Relaxed structures from a DFT study of the gas-phase abstraction BCl3 + SiH3 → BCl2 + SiH3Cl

They can include metastable forms and fragments. Learned potentials proposed many of the starting structures.

The reactants' complex (1 B, 3 Cl, 3 H and 1 Si atoms, doublet), relaxed in ωB97X-D3(BJ):
8
pbc="F F F"
Cl -1.949 -1.169 0.165
B -0.873 -0.088 -0.766
Cl 0.031 -0.795 -2.134
Cl -1.322 1.638 -0.871
Si 0.802 0.081 0.703
H 0.209 0.665 1.925
H 1.298 -1.297 0.908
H 1.804 0.965 0.071
